Relaxed crystal structures

LiSrLaF6 (P3), relaxed in r2SCAN+rVV10:
{"group": "P3", "cell": {"a": 5.815, "c": 3.937}, "sites": [["Li", "1a", 0, 0, 0], ["Sr", "1b", "1/3", "2/3", 0.2556], ["La", "1c", "2/3", "1/3", 0.7347], ["F", "3d", 0.089, 0.7291, 0.7562], ["F", "3d", 0.3714, 0.1034, 0.2339]]}

SrTiNF3 (Cmc21), relaxed in r2SCAN+rVV10:
{"group": "Cmc2_1", "cell": {"a": 3.791, "b": 14.139, "c": 5.926}, "sites": [["Sr", "4a", 0.5, 0.362, 0.46], ["Ti", "4a", 0, 0.4121, 0.0042], ["F", "4a", 0, 0.2948, 0.1868], ["F", "4a", 0, 0.3424, 0.7235], ["F", "4a", 0, 0.4601, 0.3448], ["N", "4a", 0.5, 0.4317, 0.03]]}

SrTi2N2Br4 (P21/m), relaxed in r2SCAN+rVV10:
{"group": "P2_1/m", "cell": {"a": 6.869, "b": 3.997, "c": 15.538, "beta": 91.9}, "sites": [["Sr", "2e", 0.7527, 0.25, 0.4955], ["Ti", "2e", 0.3785, 0.25, 0.0462], ["Ti", "2e", 0.8784, 0.25, 0.046], ["N", "2e", 0.3769, 0.75, 0.0217], ["N", "2e", 0.8764, 0.75, 0.0214], ["Br", "2e", 0.137, 0.25, 0.1733], ["Br", "2e", 0.639, 0.25, 0.1734], ["Br", "2e", 0.4001, 0.25, 0.3836], ["Br", "2e", 0.9126, 0.75, 0.3766]]}

SrCrC3I4 (C2/m), relaxed in r2SCAN+rVV10:
{"group": "C2/m", "cell": {"a": 7.47, "b": 4.239, "c": 32.017, "beta": 91.73}, "sites": [["Sr", "4i", 0.3612, 0, 0.1761], ["Cr", "4i", 0.4347, 0, 0.3969], ["C", "4g", 0, 0.3331, 0], ["C", "8j", 0.1667, 0.167, 0], ["I", "4i", 0.0221, 0, 0.1122], ["I", "4i", 0.7004, 0, 0.2399], ["I", "4i", 0.0572, 0, 0.3473], ["I", "4i", 0.8118, 0, 0.4463]]}

SrZr2N2Br4 (P21/m), relaxed in r2SCAN+rVV10:
{"group": "P2_1/m", "cell": {"a": 7.304, "b": 4.161, "c": 15.724, "beta": 92.11}, "sites": [["Sr", "2e", 0.7523, 0.25, 0.4922], ["Zr", "2e", 0.3793, 0.25, 0.0549], ["Zr", "2e", 0.8793, 0.25, 0.0547], ["N", "2e", 0.3766, 0.75, 0.018], ["N", "2e", 0.8762, 0.75, 0.0179], ["Br", "2e", 0.1387, 0.25, 0.187], ["Br", "2e", 0.6409, 0.25, 0.1873], ["Br", "2e", 0.3986, 0.25, 0.3932], ["Br", "2e", 0.9213, 0.75, 0.3839]]}

SrZr2N2I4 (P21/m), relaxed in r2SCAN+rVV10:
{"group": "P2_1/m", "cell": {"a": 7.583, "b": 4.19, "c": 17.338, "beta": 92.26}, "sites": [["Sr", "2e", 0.7528, 0.25, 0.4977], ["Zr", "2e", 0.3794, 0.25, 0.0475], ["Zr", "2e", 0.8791, 0.25, 0.0472], ["N", "2e", 0.3765, 0.75, 0.0143], ["N", "2e", 0.876, 0.75, 0.014], ["I", "2e", 0.1402, 0.25, 0.1798], ["I", "2e", 0.6423, 0.25, 0.1798], ["I", "2e", 0.4093, 0.25, 0.385], ["I", "2e", 0.915, 0.75, 0.3795]]}

SrBrF (P4/nmm), relaxed in r2SCAN+rVV10:
{"group": "P4/nmm", "origin": 2, "cell": {"a": 4.2, "c": 7.306}, "sites": [["Sr", "2c", 0.25, 0.25, 0.1853], ["F", "2a", 0.75, 0.25, 0], ["Br", "2c", 0.25, 0.25, 0.6485]]}
